Relaxed surfaces of InHfS2 (R-3m)

Miller indices refer to the conventional cell with roughly a = 3.6 Å, c = 26.9 Å. A slab's termination, or an adsorbate's site, needn't be the most stable one. Unless it was free, the lattice is the bulk crystal's, which may come from another functional.

A (0001) slab (2 Hf, 2 In and 4 S atoms), relaxed in r2SCAN with the first 3 atoms held:
8
Lattice="3.5571 0 0 -1.7785 3.0805 0 0 0 29.9549" pbc="T T F"
In 0 2.054 13.481
S 0 2.054 16.474
Hf 0 0 17.968
S 0 0 7.537
Hf 1.779 1.027 8.993
S 0 2.054 10.507
S 1.779 1.027 19.48
In 1.779 1.027 22.261

A (01-18) slab (7 Hf, 7 In and 14 S atoms), relaxed in r2SCAN:
28
Lattice="3.5571 0 0 0 12.1662 0 0 0 29.1358" pbc="T T F"
S 0 2.64 7.529
S 0 6.054 7.991
Hf 1.779 4.332 8.16
In 1.779 9.336 8.75
S 1.779 0.11 9.689
Hf 0 1.877 9.995
S 1.779 3.716 10.478
In 0 7.432 10.629
S 0 10.189 12.032
Hf 1.779 11.98 12.261
S 0 1.623 12.506
In 1.779 5.764 12.669
S 1.779 8.119 14.348
In 0 3.846 14.568
Hf 0 9.929 14.568
S 1.779 11.74 14.788
In 1.779 1.929 16.466
S 0 6.069 16.63
Hf 1.779 7.879 16.875
S 0 9.67 17.104
In 0 0.261 18.507
S 1.779 3.977 18.657
Hf 0 5.816 19.141
S 1.779 7.582 19.447
In 1.779 10.523 20.386
Hf 1.779 3.361 20.976
S 0 1.639 21.144
S 0 5.053 21.607

A (01-12) slab (5 Hf, 5 In and 10 S atoms), relaxed in r2SCAN with the first 6 atoms held:
20
Lattice="3.5571 0 0 0 9.2062 0 0 0 28.347" pbc="T T F"
S 1.779 0.856 11.838
S 0 3.539 13.506
Hf 1.779 1.854 14.174
In 0 6.457 14.174
S 0 0.169 14.841
S 1.779 2.852 16.509
S 0 5.185 7.461
Hf 1.779 3.752 8.405
S 0 1.949 8.687
In 0 7.69 8.929
S 1.779 4.352 10.725
Hf 0 2.527 11.215
In 1.779 7.123 11.668
In 1.779 5.791 16.679
Hf 0 1.181 17.132
S 1.779 8.562 17.622
In 0 5.225 19.418
S 0 1.76 19.66
Hf 1.779 9.163 19.942
S 0 7.73 20.886

A (01-15) slab (12 Hf, 12 In and 24 S atoms), relaxed in r2SCAN:
48
Lattice="3.5571 0 0 0 20.6781 0 0 0 31.0431" pbc="T T F"
S 0 6.331 8.563
S 1.779 16.816 8.656
In 0 20.418 8.818
S 1.779 13.376 8.935
S 0 2.902 8.961
Hf 1.779 4.731 9.132
Hf 0 15.162 9.183
In 0 8.364 10.798
In 1.779 18.657 10.871
S 1.779 4.749 11.535
Hf 1.779 13.163 11.516
S 1.779 1.092 11.615
Hf 0 2.859 11.58
S 0 11.386 11.597
S 0 15.063 11.578
In 1.779 7.164 13.281
In 0 17.495 13.252
S 1.779 13.473 14.012
S 0 3.161 14.066
Hf 1.779 1.328 14.196
Hf 0 11.654 14.172
S 1.779 9.852 14.347
S 0 20.195 14.327
In 0 5.716 15.524
In 1.779 16.123 15.519
S 1.779 1.644 16.716
S 0 11.987 16.696
Hf 0 20.511 16.847
Hf 1.779 10.185 16.871
S 0 8.366 17.031
S 1.779 18.677 16.977
In 1.779 4.344 17.791
In 0 14.674 17.762
S 0 0.068 19.428
S 1.779 10.452 19.446
S 1.779 6.775 19.466
Hf 0 8.676 19.527
S 0 17.09 19.508
Hf 1.779 18.98 19.463
In 0 3.181 20.172
In 1.779 13.475 20.245
Hf 1.779 6.677 21.86
Hf 0 17.108 21.911
S 0 8.463 22.108
S 1.779 18.937 22.083
In 1.779 1.421 22.225
S 0 5.023 22.387
S 1.779 15.508 22.48

A (0 1 -1 11) slab (7 Hf, 7 In and 14 S atoms), relaxed in r2SCAN with the first 10 atoms held:
28
Lattice="3.5571 0 0 1.7785 14.4263 0 0 0 27.9866" pbc="T T F"
S 3.557 13.876 11.76
Hf 3.557 1.183 12.291
S 1.779 2.916 12.821
In 3.557 7.191 13.249
S 1.779 11.465 13.676
Hf 3.557 13.198 14.207
S 3.557 0.505 14.738
In 1.779 4.779 15.165
S 3.557 9.053 15.593
Hf 1.779 10.786 16.123
S 1.778 4.658 8.026
In 1.779 13.621 8.452
Hf 3.557 6.237 8.89
S 1.778 7.978 8.939
S 3.557 1.843 9.787
In 3.558 11.45 10.139
Hf 1.779 3.547 10.365
S 3.557 5.295 11.097
In 1.779 9.255 11.51
S 3.557 12.536 16.673
In 3.557 2.719 16.859
S 1.779 6.644 17.323
Hf 3.557 8.412 18.045
In 1.778 0.49 18.368
S 1.779 10.067 18.604
S 3.557 3.968 19.476
Hf 1.779 5.697 19.532
S 3.557 7.289 20.38

A (01-15) slab (6 Hf, 6 In and 12 S atoms), relaxed in r2SCAN with the first 8 atoms held:
24
Lattice="3.5571 0 0 1.7785 10.339 0 0 0 29.8557" pbc="T T F"
In 1.779 7.28 12.848
S 3.557 3.152 14.035
Hf 1.779 1.345 14.185
S 1.779 9.878 14.334
In 3.557 5.75 15.522
S 1.779 1.622 16.709
Hf 1.779 10.155 16.858
S 3.557 8.348 17.008
In 1.779 10.144 8.336
S 3.557 6.282 8.509
S 3.557 2.843 8.916
Hf 1.778 4.666 9.103
In 3.557 8.472 10.449
Hf 3.557 2.811 11.547
S 1.778 4.7 11.498
S 1.779 1.039 11.614
In 1.778 4.288 17.803
S 3.557 0.067 19.437
S 1.779 6.742 19.475
Hf 3.557 8.636 19.522
In 3.557 3.089 20.238
Hf 1.779 6.656 21.879
S 3.557 8.459 22.093
S 3.557 5.024 22.405

A (10-11) slab (5 Hf, 5 In and 10 S atoms), relaxed in r2SCAN with the first 9 atoms held:
20
Lattice="3.5571 0 0 -1.7785 9.0327 0 0 0 29.9624" pbc="T T F"
Hf 1.779 5.042 12.091
S 0 3.674 13.281
In 0 0.7 13.621
S 1.779 6.759 13.961
Hf 0 5.392 15.151
S 1.779 4.025 16.341
In 1.779 1.051 16.682
S 0 7.109 17.022
Hf 1.779 5.742 18.212
S 1.779 6.349 7.709
In -0.001 0.128 8.138
Hf 0 5.291 9.068
S 1.779 3.654 9.895
In 1.778 0.513 10.907
S 0 6.627 11.061
In -0.002 1.207 19.409
S 0 4.323 19.443
S 1.779 7.394 20.203
Hf 0 5.876 21.321
S 1.779 5.152 22.783

A (0 1 -1 11) slab (14 Hf, 14 In and 28 S atoms), relaxed in r2SCAN with the first 22 atoms held:
56
Lattice="3.5571 0 0 0 28.8525 0 0 0 28.4141" pbc="T T F"
S 0 13.876 11.76
S 1.779 28.303 11.76
Hf 0 1.183 12.291
Hf 1.779 15.61 12.291
S 1.779 2.916 12.821
S 0 17.343 12.821
In 0 7.191 13.249
In 1.779 21.617 13.249
S 1.779 11.465 13.676
S 0 25.891 13.676
Hf 0 13.198 14.207
Hf 1.779 27.624 14.207
S 0 0.505 14.738
S 1.779 14.931 14.738
In 1.779 4.779 15.165
In 0 19.205 15.165
S 0 9.053 15.593
S 1.779 23.479 15.593
Hf 1.779 10.786 16.123
Hf 0 25.212 16.123
S 0 12.519 16.654
S 1.779 26.945 16.654
S 1.779 4.642 8.022
S 0 19.119 8.037
In 0 28.056 8.416
Hf 0 6.223 8.884
S 1.779 7.959 8.943
Hf 1.779 20.706 8.89
S 0 22.441 8.937
S 0 1.834 9.785
S 1.779 16.327 9.808
In 0 11.483 10.069
In 1.779 25.904 10.126
Hf 1.779 3.536 10.364
Hf 0 17.985 10.368
S 0 5.284 11.092
S 1.779 19.753 11.096
In 1.779 9.219 11.519
In 0 23.719 11.537
In 0 2.676 16.877
In 1.779 17.176 16.895
S 1.779 6.643 17.318
S 0 21.111 17.322
Hf 0 8.41 18.046
Hf 1.779 22.859 18.05
In 1.779 0.492 18.288
In 0 14.912 18.345
S 1.779 10.068 18.606
S 0 24.562 18.629
S 0 3.954 19.477
Hf 1.779 5.689 19.524
S 1.779 18.437 19.471
Hf 0 20.173 19.53
In 0 27.192 19.998
S 0 7.276 20.377
S 1.779 21.753 20.392

A (02-21) slab (7 Hf, 7 In and 14 S atoms), relaxed in r2SCAN with the first 9 atoms held:
28
Lattice="3.5571 0 0 -1.7785 17.9777 0 0 0 26.1061" pbc="T T F"
Hf 1.779 4.187 11.515
S 1.779 14.637 12.113
In 1.779 17.626 12.284
S 0 2.637 12.455
Hf 0 13.087 13.053
S 1.779 5.56 13.651
In 1.779 8.549 13.822
S 1.779 11.538 13.993
Hf 0 4.011 14.591
S 1.779 6.344 7.498
In 1.778 9.005 8.505
Hf 0 5.012 8.599
S 0 14.566 8.781
S 1.779 3.261 9.107
In 0 17.394 9.465
Hf 1.779 13.408 10.042
S 0 5.931 10.81
S 0 11.752 10.825
In 0 8.783 11.211
In 0 17.428 14.994
S 0 14.431 15.258
S 1.779 2.429 15.602
Hf 1.779 12.769 16.07
In 0 8.578 16.607
S 0 5.386 16.774
S 0 11.663 17.337
Hf 1.779 3.735 17.672
S 0 2.82 19.029

A (1 0 -1 10) slab (7 Hf, 7 In and 14 S atoms), relaxed in r2SCAN with the first 13 atoms held:
28
Lattice="3.5571 0 0 0 13.6373 0 0 0 30.9905" pbc="T T F"
S 1.779 0.35 11.781
S 0 11.248 13.355
Hf 0 0.14 13.581
In 1.779 6.959 13.581
S 0 2.669 13.808
S 1.779 13.567 15.382
Hf 1.779 2.459 15.609
In 0 9.278 15.609
S 1.779 4.989 15.835
S 0 2.25 17.409
Hf 0 4.779 17.636
In 1.779 11.598 17.636
S 0 7.308 17.863
S 1.779 8.814 7.775
In 0 0.732 8.272
Hf 0 9.307 9.342
S 0 11.722 9.701
In 1.779 2.714 10.212
S 1.779 8.9 11.18
Hf 1.779 11.46 11.59
In 0 4.745 11.95
In 0 0.098 19.249
S 1.779 4.633 19.453
Hf 1.779 7.12 19.651
S 1.779 9.743 19.875
S 0 7.05 21.511
Hf 0 9.471 21.745
S 1.779 10.066 23.263
